Relaxed point defects in Ag5Ba2LaSe6 (C2/m)

Each is one defect in a periodic cell, named by the atoms that it adds and removes. Nearby atoms may have rearranged, and its site needn't be the most stable one. Unless it was free, the lattice is the bulk crystal's, which may come from another functional.

Ba in place of one Ag atom (Ag19Ba9La4Se24, charge +1), loosely relaxed in r2SCAN+rVV10:
56
Lattice="-7.1639 6.6258 -0.0486 0.6693 0 -11.471 -7.1639 -11.043 -0.0486" pbc="T T T"
Ag -6.46 -10.876 -11.499
Ag -6.471 1.972 -11.514
Ba -7.093 -4.433 -11.388
Ag -1.092 -2.278 -11.132
Ag -8.993 0.194 -11.062
Ag -1.697 1.972 -11.037
Se -4.601 -6.632 -10.464
Se -4.473 -2.208 -10.474
Se -11.382 -4.481 -10.418
Se -4.331 2.262 -10.294
Ag -13.49 -4.409 -8.659
Se -7.869 -8.834 -8.619
Ag -6.391 -2.194 -8.598
Se -7.936 0.004 -8.624
Ag -6.444 2.197 -8.55
Se -7.891 4.433 -8.616
Ag -6.446 -6.578 -8.508
Se -7.954 -4.372 -8.412
Ba -10.292 -6.618 -8.191
Ba -3.189 -4.395 -8.181
Ba -10.365 -2.187 -8.234
Ba -3.149 -0.03 -8.187
Se -12.059 -4.402 -6.378
Se -4.902 2.188 -6.356
Se -4.902 -6.604 -6.331
Se -4.906 -2.203 -6.349
La -6.875 -8.839 -5.788
La -6.889 -0.009 -5.784
La -6.862 4.423 -5.803
La -6.861 -4.403 -5.67
Se -8.848 2.206 -5.25
Se -8.849 -6.628 -5.191
Se -8.85 -2.208 -5.182
Se -1.682 -0.006 -5.186
Ba -10.621 -4.424 -3.352
Ba -3.432 -2.223 -3.377
Ba -10.612 0.016 -3.409
Ba -3.418 2.192 -3.342
Ag -7.234 2.18 -3.121
Ag -7.456 -6.586 -2.959
Ag -7.345 -2.192 -2.97
Ag -0.134 0 -2.998
Se -5.849 4.408 -2.974
Se -5.872 -8.817 -2.929
Se -5.815 -0.021 -2.928
Se -5.894 -4.422 -2.755
Se -9.252 2.249 -1.324
Se -9.361 -2.046 -1.183
Se -2.157 -0.125 -1.191
Se -9.481 -6.746 -1.114
Ag -11.891 -2.391 -0.485
Ag -7.188 -7.834 -0.418
Ag -4.727 0.15 -0.42
Ag -5.276 4.418 -0.419
Ag -4.512 -4.42 -0.335
Ag -7.202 -1.026 -0.116

Ba in place of one La atom (Ag20Ba9La3Se24, charge -1), loosely relaxed in r2SCAN+rVV10:
56
Lattice="-7.1639 6.6258 -0.0486 0.6693 0 -11.471 -7.1639 -11.043 -0.0486" pbc="T T T"
Ag -8.471 -8.833 -11.265
Ag -8.422 -4.411 -11.16
Ag -1.258 -2.209 -11.112
Ag -8.451 -0.004 -11.147
Se -11.368 -4.45 -10.455
Se -4.217 -6.599 -10.4
Se -4.214 -2.2 -10.423
Se -4.244 2.193 -10.417
Se -7.786 -8.837 -8.777
Ag -13.438 -4.427 -8.662
Ag -6.295 -6.598 -8.611
Se -7.827 -4.382 -8.611
Ag -6.282 -2.197 -8.626
Se -7.83 -0.002 -8.601
Ag -6.291 2.192 -8.616
Se -7.799 4.411 -8.617
Ba -10.197 -6.648 -8.278
Ba -3.073 -4.391 -8.215
Ba -10.297 -2.209 -8.222
Ba -3.04 -0.001 -8.207
Se -4.773 -6.483 -6.387
Se -11.929 -4.543 -6.446
Se -4.851 -2.191 -6.369
Se -4.83 2.187 -6.367
Ba -6.822 -8.845 -5.793
La -6.838 -4.412 -5.794
La -6.825 -0.014 -5.788
La -6.813 4.435 -5.791
Se -8.883 -6.501 -5.182
Se -8.83 -2.186 -5.21
Se -8.793 2.191 -5.211
Se -1.719 -0.142 -5.143
Ba -10.623 -4.385 -3.354
Ba -10.608 -0.009 -3.37
Ba -3.356 2.198 -3.351
Ba -3.422 -2.223 -3.319
Ag -7.377 -6.617 -2.965
Se -5.854 -4.412 -2.964
Ag -7.364 -2.192 -2.966
Se -5.827 0.004 -2.977
Se -5.825 4.381 -2.97
Ag -0.192 -0.025 -2.921
Ag -7.37 2.198 -2.949
Se -5.868 -8.831 -2.803
Se -9.449 -6.594 -1.174
Se -9.41 -2.195 -1.161
Se -9.442 2.202 -1.157
Se -2.272 -0.027 -1.131
Ag -5.236 -4.415 -0.418
Ag -12.346 -2.212 -0.364
Ag -5.204 0.006 -0.433
Ag -5.23 4.407 -0.419
Ag -7.165 -6.632 -0.055
Ag -14.32 -4.414 -0.103
Ag -7.149 -2.194 -0.056
Ag -7.176 2.196 -0.051

La in place of one Se atom (Ag20Ba8La5Se23, charge +1), loosely relaxed in r2SCAN+rVV10:
56
Lattice="-7.1639 6.6258 -0.0486 0.6693 0 -11.471 -7.1639 -11.043 -0.0486" pbc="T T T"
Ag -6.586 -6.824 -11.468
Ag -6.629 -1.917 -11.492
Ag -6.493 1.794 -11.443
Ag -5.121 4.342 -11.307
Ag -8.35 -9.005 -11.069
Ag -0.79 -2.086 -11.091
Ag -8.766 0.02 -11.059
La -9.985 -4.596 -10.945
Se -4.37 -6.369 -10.352
Se -4.159 2.075 -10.392
Se -4.397 -2.171 -10.33
Ag -12.882 -5.111 -9.131
Se -7.75 -8.879 -8.586
Ag -6.506 -6.517 -8.592
Se -8.176 -4.361 -8.636
Ag -6.471 -2.213 -8.599
Se -7.941 0.023 -8.561
Ag -6.31 2.218 -8.602
Se -7.94 4.371 -8.482
Ba -10.545 -2.012 -8.185
Ba -3.102 -0.05 -8.158
Ba -3.167 -4.327 -8.129
Ba -10.285 -6.917 -8.017
Se -12.149 -4.459 -6.63
Se -5.006 -6.499 -6.326
Se -4.997 -2.198 -6.333
Se -4.952 2.158 -6.259
La -6.926 -8.836 -5.786
La -6.981 -4.358 -5.816
La -6.935 0.021 -5.76
La -6.928 4.414 -5.716
Se -8.952 -2.177 -5.165
Se -8.89 -6.623 -5.12
Se -1.711 0.014 -5.117
Se -8.893 2.225 -5.128
Ba -10.807 -4.415 -3.622
Ba -10.59 0.049 -3.296
Ba -3.4 -2.142 -3.247
Ba -3.505 2.17 -3.23
Se -5.817 -8.775 -3.04
Ag -7.309 -6.667 -2.984
Se -5.799 -4.371 -3.042
Ag -7.41 -2.113 -2.989
Se -5.93 0.021 -2.929
Ag -0.173 0.065 -2.892
Ag -7.419 2.273 -2.869
Se -5.879 4.438 -2.815
Ag -7.845 -4.397 -1.356
Se -9.488 -6.616 -1.189
Se -9.599 -2.315 -1.081
Se -2.213 -0.001 -1.101
Se -9.43 2.268 -1.029
Ag -5.087 -4.236 -0.453
Ag -4.996 -0.108 -0.478
Ag -13.959 -4.187 -0.163
Ag -12.324 -2.119 -0.246

La in place of one Se atom (Ag20Ba8La5Se23, charge +3), loosely relaxed in r2SCAN+rVV10:
56
Lattice="-7.1639 6.6258 -0.0486 0.6693 0 -11.471 -7.1639 -11.043 -0.0486" pbc="T T T"
Ag -6.656 -1.921 -11.451
Ag -6.53 1.965 -11.486
Ag -5.15 4.565 -11.411
Ag -6.733 -6.635 -11.232
Ag -8.57 -8.889 -11.07
Ag -0.98 -2.111 -11.121
Ag -8.712 0.096 -11.033
La -9.893 -4.47 -10.947
Se -4.365 -2.241 -10.443
Se -4.236 2.297 -10.437
Se -4.382 -6.693 -10.263
Ag -12.859 -4.768 -9.163
Se -8.108 -4.428 -8.663
Se -7.741 -8.942 -8.628
Ag -6.383 -2.256 -8.609
Se -7.863 -0.017 -8.577
Ag -6.311 2.182 -8.58
Se -7.797 4.427 -8.577
Ag -6.495 -6.61 -8.438
Ba -3.097 -4.361 -8.182
Ba -3.126 -0.066 -8.239
Ba -10.282 -6.906 -7.987
Ba -10.369 -2.043 -7.972
Se -12.096 -4.472 -6.622
Se -4.947 -2.247 -6.352
Se -4.975 -6.555 -6.272
Se -4.924 2.129 -6.267
La -6.925 -8.908 -5.811
La -6.911 -4.397 -5.775
La -6.877 -0.006 -5.745
La -6.913 4.384 -5.737
Se -1.728 -0.019 -5.168
Se -8.879 2.195 -5.179
Se -8.824 -6.678 -5.104
Se -8.878 -2.228 -5.109
Ba -10.77 -4.493 -3.649
Ba -3.419 -2.161 -3.251
Ba -10.56 0.024 -3.34
Ba -3.504 2.171 -3.248
Se -5.866 -8.915 -2.99
Se -5.784 -4.429 -2.975
Ag -7.308 -2.132 -2.978
Ag -7.294 -6.726 -2.92
Ag -0.266 -0.059 -2.936
Se -5.927 0.029 -2.888
Ag -7.431 2.256 -2.926
Se -5.89 4.408 -2.803
Ag -7.836 -4.367 -1.377
Se -9.52 -6.545 -1.137
Se -9.6 -2.281 -1.093
Se -2.252 0.039 -1.077
Se -9.475 2.244 -1.082
Ag -12.524 -1.861 -0.597
Ag -5.069 -0.004 -0.391
Ag -5.075 -4.501 -0.321
Ag -6.965 -10.698 -0.157

La in place of one Se atom (Ag20Ba8La5Se23, charge +5), loosely relaxed in r2SCAN+rVV10:
56
Lattice="-7.1639 6.6258 -0.0486 0.6693 0 -11.471 -7.1639 -11.043 -0.0486" pbc="T T T"
Ag -6.405 6.47 -11.462
Ag -8.54 -4.409 -11.436
Ag -6.455 2.328 -11.427
Ag -8.264 -8.951 -11.09
Ag -8.178 0.044 -11.136
Ag -1.22 -2.234 -10.987
Se -4.182 -6.487 -10.375
Se -11.252 -4.364 -10.352
Se -4.182 -2.433 -10.434
Se -4.198 2.102 -10.35
Ag -6.158 -7.828 -9.405
Ag -6.064 -1.039 -9.388
La -6.017 -4.482 -9.205
Ag -13.472 -4.138 -8.663
Ag -6.263 2.06 -8.563
Se -7.533 4.501 -8.562
Se -8.076 0.051 -8.472
Se -8.18 -8.799 -8.414
Ba -10.696 -6.708 -8.161
Ba -10.424 -2.098 -8.089
Ba -3.033 -0.092 -8.089
Ba -2.683 -4.167 -7.93
Se -5.275 -6.353 -6.854
Se -5.327 -2.462 -6.912
Se -12.127 -4.279 -6.334
Se -4.923 2.102 -6.246
La -6.988 -8.79 -5.692
La -6.877 -0.049 -5.712
La -6.807 4.447 -5.607
La -7.045 -4.406 -5.45
Se -9.038 -6.584 -5.2
Se -9.021 -2.194 -5.197
Se -1.693 -0.023 -5.072
Se -8.797 2.194 -5.071
Ba -10.768 -4.404 -3.292
Ba -10.63 0.042 -3.345
Ba -3.318 -2.197 -3.187
Ba -3.498 2.15 -3.184
Ag -7.609 -6.652 -3.045
Ag -7.606 -2.127 -3.034
Se -5.972 -8.734 -2.863
Se -6.008 -4.384 -2.885
Se -5.889 -0.138 -2.903
Ag -7.288 2.136 -2.869
Ag -0.271 0.036 -2.794
Se -5.92 4.412 -2.774
Se -9.383 2.197 -1.103
Se -9.408 -6.705 -0.965
Se -9.459 -2.122 -1.014
Se -2.274 -0.048 -0.955
Ag -4.877 -4.491 -0.622
Ag -6.959 -6.51 -0.39
Ag -7.01 -2.398 -0.374
Ag -12.475 -2.315 -0.419
Ag -5.329 0.04 -0.384
Ag -5.1 4.388 -0.284

La in place of one Se atom (Ag20Ba8La5Se23, charge -1), loosely relaxed in r2SCAN+rVV10:
56
Lattice="-7.1639 6.6258 -0.0486 0.6693 0 -11.471 -7.1639 -11.043 -0.0486" pbc="T T T"
Ag -12.047 -2.322 -11.493
Ag -6.351 1.801 -11.501
Ag -1.15 -2.075 -11.116
Ag -8.561 -0.067 -11.147
Ag -7.566 -9.28 -11.033
La -10.121 -4.993 -10.949
Se -4.306 -6.365 -10.459
Se -4.038 2.15 -10.396
Se -4.227 -2.18 -10.308
Ag -5.586 4.274 -10.25
Ag -12.94 -4.184 -9.331
Ag -6.425 -2.282 -8.769
Ag -6.459 -6.606 -8.678
Se -8.154 -4.439 -8.713
Se -7.861 0.004 -8.579
Ag -6.268 2.121 -8.581
Se -7.981 -8.822 -8.487
Se -7.898 4.369 -8.479
Ba -10.344 -1.984 -8.283
Ba -3.125 -4.372 -8.183
Ba -3.115 -0.036 -8.18
Ba -10.329 -6.836 -7.859
Se -12.16 -4.358 -6.694
Se -4.94 -6.575 -6.435
Se -4.968 -2.181 -6.407
Se -4.964 2.204 -6.235
La -6.885 -4.389 -5.865
La -6.896 -8.767 -5.803
La -6.899 0.017 -5.746
La -6.953 4.445 -5.722
Se -8.861 -2.192 -5.169
Se -1.739 0.044 -5.184
Se -8.856 -6.565 -5.101
Se -8.859 2.207 -5.128
Ba -10.758 -4.324 -3.603
Se -5.514 -4.436 -3.272
Ba -3.374 -2.153 -3.271
Ba -3.512 2.223 -3.261
Ba -10.468 -0.063 -3.124
Se -5.859 -8.72 -3.027
Ag -7.2 -6.452 -2.986
Ag -7.33 -2.23 -2.97
Se -5.883 0.04 -2.977
Ag -0.254 0.19 -3.04
Ag -7.371 2.326 -2.87
Se -5.901 4.567 -2.835
Se -9.45 -6.637 -1.316
Ag -8.143 -4.233 -1.294
Se -2.248 0.06 -1.157
Se -9.349 2.241 -1.004
Ag -13.797 -4.797 -0.559
Se -10.16 -2.443 -0.561
Ag -5.457 -4.23 -0.509
Ag -4.897 -0.081 -0.48
Ag -7.115 -1.873 -0.279
Ag -7.248 -6.668 -0.062

La in place of one Se atom (Ag20Ba8La5Se23, charge -3), loosely relaxed in r2SCAN+rVV10:
56
Lattice="-7.1639 6.6258 -0.0486 0.6693 0 -11.471 -7.1639 -11.043 -0.0486" pbc="T T T"
Ag -6.248 -6.686 -11.492
Ag -12.084 -2.438 -11.496
Ag -6.415 -1.92 -11.476
Ag -6.521 2.228 -11.454
Ag -7.744 -8.969 -11.246
Ag -8.481 0.011 -11.066
Ag -1.428 -2.25 -11.042
La -8.532 -4.442 -10.937
Se -3.867 -6.82 -10.292
Se -4.093 -2.134 -10.31
Se -4.243 2.253 -10.34
Se -11.262 -4.599 -10.014
Ag -5.693 -4.373 -10.01
Ag -6.752 -6.503 -8.693
Ag -7.054 -2.388 -8.685
Ag -13.552 -4.337 -8.633
Se -7.705 0.22 -8.539
Ag -6.204 2.379 -8.528
Se -7.829 4.476 -8.525
Se -7.976 -8.896 -8.439
Ba -3.038 -4.433 -8.147
Ba -3.171 -0.008 -8.147
Ba -10.324 -6.822 -7.975
Ba -10.352 -2.14 -8.048
Se -4.933 -6.643 -6.391
Se -4.928 -2.146 -6.441
Se -12.084 -4.447 -6.314
La -6.944 -4.402 -6.31
Se -4.903 2.209 -6.179
La -6.86 -0.028 -5.773
La -6.843 -8.806 -5.709
La -6.894 4.427 -5.696
Se -8.83 -2.236 -5.184
Se -8.855 2.219 -5.181
Se -8.81 -6.583 -5.117
Se -1.692 0.008 -5.086
Se -5.674 -4.387 -3.647
Ba -10.621 -4.415 -3.424
Ba -10.594 -0.001 -3.374
Ba -3.447 -2.168 -3.288
Ba -3.471 2.182 -3.235
Se -5.779 -8.819 -2.955
Ag -7.319 -2.285 -2.966
Ag -7.229 -6.552 -2.886
Se -5.924 -0.001 -2.926
Ag -7.412 2.235 -2.91
Se -5.922 4.448 -2.873
Ag -0.253 0.113 -2.801
Se -9.51 -6.722 -1.212
Ag -6.395 -4.331 -1.234
Se -9.429 -2.158 -1.244
Se -9.44 2.207 -1.162
Se -2.407 -0.017 -1.079
Ag -5.112 0.067 -0.386
Ag -4.936 4.462 -0.387
Ag -7.088 6.27 -0.063

La in place of one Se atom (Ag20Ba8La5Se23, charge +2, atomic moments summing to 0.6 μB), relaxed in r2SCAN+rVV10:
56
Lattice="-7.1639 6.6258 -0.0486 0.6693 0 -11.471 -7.1639 -11.043 -0.0486" pbc="T T T"
Ag -6.615 -1.937 -11.47
Ag -6.518 1.884 -11.462
Ag -6.661 -6.78 -11.385
Ag -5.126 4.453 -11.389
Ag -8.493 -8.971 -11.05
Ag -0.892 -2.112 -11.102
Ag -8.723 0.039 -11.057
La -9.92 -4.543 -10.956
Se -4.355 -2.185 -10.372
Se -4.209 2.188 -10.402
Se -4.383 -6.506 -10.337
Ag -12.854 -4.958 -9.151
Se -7.732 -8.902 -8.599
Se -8.141 -4.377 -8.644
Ag -6.423 -2.22 -8.605
Se -7.914 0.006 -8.572
Ag -6.321 2.192 -8.587
Ag -6.491 -6.545 -8.535
Se -7.863 4.404 -8.528
Ba -3.128 -4.354 -8.161
Ba -3.103 -0.042 -8.186
Ba -10.474 -1.999 -8.078
Ba -10.27 -6.916 -7.985
Se -12.127 -4.46 -6.613
Se -4.987 -6.524 -6.306
Se -4.968 -2.216 -6.345
Se -4.936 2.151 -6.269
La -6.928 -8.848 -5.783
La -6.96 -4.377 -5.797
La -6.92 0.009 -5.754
La -6.922 4.396 -5.723
Se -8.927 -2.197 -5.152
Se -8.895 2.219 -5.153
Se -8.869 -6.647 -5.111
Se -1.711 0.004 -5.14
Ba -10.775 -4.443 -3.629
Ba -3.416 -2.149 -3.256
Ba -10.58 0.03 -3.323
Ba -3.504 2.167 -3.246
Se -5.847 -8.824 -2.969
Ag -7.324 -6.699 -2.955
Se -5.796 -4.397 -3.012
Ag -7.38 -2.125 -2.996
Se -5.94 0.021 -2.902
Ag -0.214 0.014 -2.925
Ag -7.437 2.263 -2.899
Se -5.893 4.422 -2.803
Ag -7.837 -4.399 -1.364
Se -9.522 -6.593 -1.163
Se -9.566 -2.298 -1.094
Se -2.226 0.011 -1.093
Se -9.458 2.249 -1.058
Ag -5.089 -4.331 -0.392
Ag -12.363 -2.074 -0.371
Ag -5.026 -0.043 -0.436
Ag -14.064 -4.137 -0.188

La in place of one Se atom (Ag20Ba8La5Se23, charge +4, atomic moments summing to 0.4 μB), loosely relaxed in r2SCAN+rVV10:
56
Lattice="-7.1639 6.6258 -0.0486 0.6693 0 -11.471 -7.1639 -11.043 -0.0486" pbc="T T T"
Ag -6.473 6.538 -11.487
Ag -6.495 2.296 -11.41
Ag -8.3 -8.816 -11.171
Ag -8.168 -0.057 -11.213
Ag -1.228 -2.214 -11.02
Ag -8.525 -4.412 -10.901
Se -4.184 -2.424 -10.452
Se -4.182 -6.525 -10.4
Se -11.341 -4.37 -10.416
Se -4.213 2.105 -10.374
Ag -6.117 -7.859 -9.379
Ag -6.068 -1.09 -9.371
La -5.964 -4.496 -9.108
Ag -13.455 -4.169 -8.656
Ag -6.25 2.127 -8.554
Se -7.583 4.511 -8.573
Se -8.162 -8.842 -8.459
Se -8.035 0.083 -8.507
Ba -10.583 -6.67 -8.223
Ba -10.296 -2.189 -8.187
Ba -3.051 -0.09 -8.105
Ba -2.687 -4.193 -7.936
Se -5.217 -6.39 -6.796
Se -5.266 -2.435 -6.836
Se -12.084 -4.293 -6.353
Se -4.895 2.134 -6.267
La -6.957 -8.794 -5.727
La -6.864 -0.035 -5.717
La -6.792 4.463 -5.644
La -7.024 -4.413 -5.455
Se -9 -6.592 -5.206
Se -8.983 -2.189 -5.214
Se -1.694 -0.015 -5.102
Se -8.789 2.198 -5.086
Ba -10.742 -4.407 -3.259
Ba -10.616 0.012 -3.337
Ba -3.329 -2.194 -3.209
Ba -3.482 2.19 -3.179
Ag -7.583 -6.648 -3.016
Ag -7.593 -2.133 -3.008
Se -5.969 -8.746 -2.907
Se -5.973 -4.383 -2.907
Se -5.884 -0.118 -2.922
Ag -7.308 2.143 -2.862
Ag -0.292 0.038 -2.822
Se -5.934 4.419 -2.81
Se -9.408 2.184 -1.092
Se -9.457 -6.558 -1.016
Se -9.49 -2.242 -1.039
Se -2.312 -0.008 -0.97
Ag -4.917 -4.508 -0.609
Ag -12.529 -2.259 -0.441
Ag -5.403 0.007 -0.378
Ag -7.051 -6.452 -0.315
Ag -7.075 -2.491 -0.324
Ag -5.172 4.38 -0.298

La in place of one Se atom (Ag20Ba8La5Se23, charge -2, atomic moments summing to 0.4 μB), relaxed in r2SCAN+rVV10:
56
Lattice="-7.1639 6.6258 -0.0486 0.6693 0 -11.471 -7.1639 -11.043 -0.0486" pbc="T T T"
Ag -6.277 -6.636 -11.51
Ag -6.445 -1.898 -11.47
Ag -6.444 6.246 -11.504
Ag -6.53 2.191 -11.443
Ag -7.832 -8.921 -11.162
Ag -1.404 -2.291 -11.02
Ag -8.545 0.003 -11.047
La -8.552 -4.387 -10.843
Se -4.053 -2.11 -10.361
Se -3.982 -6.892 -10.312
Se -4.246 2.228 -10.336
Se -11.428 -4.545 -10.204
Ag -5.705 -4.361 -10.009
Ag -6.826 -6.465 -8.692
Ag -6.887 -2.316 -8.66
Ag -13.537 -4.383 -8.569
Se -7.922 -8.914 -8.487
Se -7.795 0.196 -8.511
Ag -6.222 2.323 -8.527
Se -7.823 4.447 -8.511
Ba -3.067 -4.409 -8.129
Ba -3.155 -0.015 -8.147
Ba -10.336 -6.767 -8.037
Ba -10.323 -2.168 -8.039
Se -4.948 -6.659 -6.413
Se -4.93 -2.135 -6.426
Se -12.062 -4.431 -6.304
La -6.975 -4.407 -6.297
Se -4.883 2.209 -6.194
La -6.85 -0.019 -5.755
La -6.846 -8.8 -5.726
La -6.877 4.417 -5.698
Se -8.836 -2.216 -5.157
Se -8.845 2.226 -5.159
Se -8.839 -6.616 -5.13
Se -1.682 0.001 -5.089
Se -5.682 -4.384 -3.65
Ba -10.593 -4.426 -3.419
Ba -10.6 -0.003 -3.395
Ba -3.43 -2.177 -3.267
Ba -3.436 2.197 -3.242
Se -5.852 -8.825 -2.899
Ag -7.251 -6.492 -2.921
Ag -7.321 -2.272 -2.95
Se -5.87 0.008 -2.907
Ag -7.398 2.225 -2.882
Se -5.864 4.435 -2.887
Ag -0.231 0.044 -2.83
Ag -6.361 -4.289 -1.218
Se -9.461 -2.161 -1.239
Se -9.422 -6.74 -1.145
Se -9.444 2.18 -1.143
Se -2.263 0.02 -1.019
Ag -5.098 0.065 -0.386
Ag -4.955 4.376 -0.408
Ag -12.667 -2.396 -0.283

La in place of one Ag atom (Ag19Ba8La5Se24, charge +2), loosely relaxed in r2SCAN+rVV10:
56
Lattice="-7.1639 6.6258 -0.0486 0.6693 0 -11.471 -7.1639 -11.043 -0.0486" pbc="T T T"
Ag -6.491 -10.789 -11.487
Ag -6.576 -1.04 -11.459
Ag -6.454 1.901 -11.518
La -6.921 -4.437 -11.412
Ag -0.852 -2.269 -11.188
Ag -9.028 0.185 -11.104
Ag -1.733 1.99 -11.04
Se -4.617 -6.545 -10.508
Se -4.5 -2.284 -10.517
Se -11.407 -4.45 -10.441
Se -4.321 2.25 -10.313
Ag -13.49 -4.406 -8.653
Se -7.922 -0.006 -8.668
Se -7.874 -8.832 -8.623
Se -7.906 -4.392 -8.606
Ag -6.381 -2.208 -8.617
Se -7.884 4.431 -8.633
Ag -6.431 -6.608 -8.532
Ag -6.434 2.198 -8.537
Ba -10.366 -2.188 -8.266
Ba -10.312 -6.617 -8.222
Ba -3.15 -4.394 -8.195
Ba -3.146 -0.032 -8.195
Se -12.056 -4.394 -6.382
Se -4.917 -2.228 -6.37
Se -4.904 -6.596 -6.335
Se -4.899 2.193 -6.343
La -6.888 -8.84 -5.785
La -6.879 -0.011 -5.798
La -6.859 4.428 -5.806
La -6.886 -4.413 -5.724
Se -8.855 -6.614 -5.18
Se -8.855 -2.223 -5.191
Se -1.689 0 -5.174
Se -8.859 2.193 -5.247
Ba -3.427 -2.208 -3.381
Ba -10.581 -0.035 -3.38
Ba -10.643 -4.433 -3.34
Ba -3.411 2.227 -3.28
Ag -7.207 2.17 -3.158
Ag -0.145 0.01 -2.989
Se -5.887 -8.794 -2.918
Ag -7.511 -6.593 -2.901
Ag -7.394 -2.174 -2.939
Se -5.817 -0.037 -2.941
Se -5.857 4.412 -2.943
Se -5.95 -4.423 -2.733
Se -9.214 2.224 -1.339
Se -2.182 -0.109 -1.171
Se -9.405 -6.54 -0.95
Se -9.302 -2.26 -1.037
Ag -11.919 -2.358 -0.527
Ag -4.471 -4.391 -0.443
Ag -4.773 0.118 -0.445
Ag -7.217 -7.813 -0.314
Ag -5.505 4.426 -0.345

La in place of one Ag atom (Ag19Ba8La5Se24, charge +1, atomic moments summing to 0.6 μB), loosely relaxed in r2SCAN+rVV10:
56
Lattice="-7.1639 6.6258 -0.0486 0.6693 0 -11.471 -7.1639 -11.043 -0.0486" pbc="T T T"
Ag -6.497 -10.734 -11.488
Ag -6.587 -1.034 -11.483
Ag -6.471 1.812 -11.498
La -6.887 -4.443 -11.42
Ag -7.941 4.361 -11.204
Ag -9.015 0.201 -11.115
Ag -1.747 1.999 -11.045
Se -4.621 -6.562 -10.523
Se -4.534 -2.311 -10.515
Se -11.404 -4.506 -10.429
Se -4.309 2.315 -10.309
Ag -13.488 -4.414 -8.667
Se -7.887 -8.848 -8.59
Se -7.905 -4.398 -8.61
Ag -6.415 -2.181 -8.631
Se -7.977 -0.003 -8.616
Ag -6.444 2.181 -8.559
Se -7.906 4.43 -8.606
Ag -6.427 -6.624 -8.538
Ba -10.378 -2.202 -8.277
Ba -10.29 -6.62 -8.184
Ba -3.162 -4.395 -8.186
Ba -3.166 -0.031 -8.222
Se -12.054 -4.401 -6.386
Se -4.929 -2.221 -6.39
Se -4.899 2.191 -6.354
Se -4.9 -6.593 -6.335
La -6.872 -8.843 -5.782
La -6.895 -0.001 -5.799
La -6.862 4.425 -5.796
La -6.883 -4.411 -5.729
Se -8.843 -6.616 -5.17
Se -8.852 -2.228 -5.179
Se -1.691 0.01 -5.168
Se -8.864 2.199 -5.246
Ba -10.641 -4.43 -3.353
Ba -3.444 -2.206 -3.421
Ba -10.549 -0.023 -3.351
Ba -3.394 2.24 -3.262
Ag -7.206 2.172 -3.143
Se -5.79 -0.022 -2.996
Ag -0.152 0.021 -2.959
Se -5.84 4.416 -2.959
Se -5.85 -8.796 -2.949
Ag -7.473 -6.588 -2.904
Ag -7.378 -2.155 -2.923
Se -5.93 -4.416 -2.741
Se -9.212 2.328 -1.361
Se -2.208 -0.151 -1.158
Se -9.385 -6.51 -0.977
Se -9.309 -2.307 -1.034
Ag -11.925 -2.378 -0.502
Ag -4.435 -4.405 -0.412
Ag -4.791 0.119 -0.444
Ag -5.583 4.424 -0.359
Ag -7.229 -7.845 -0.337
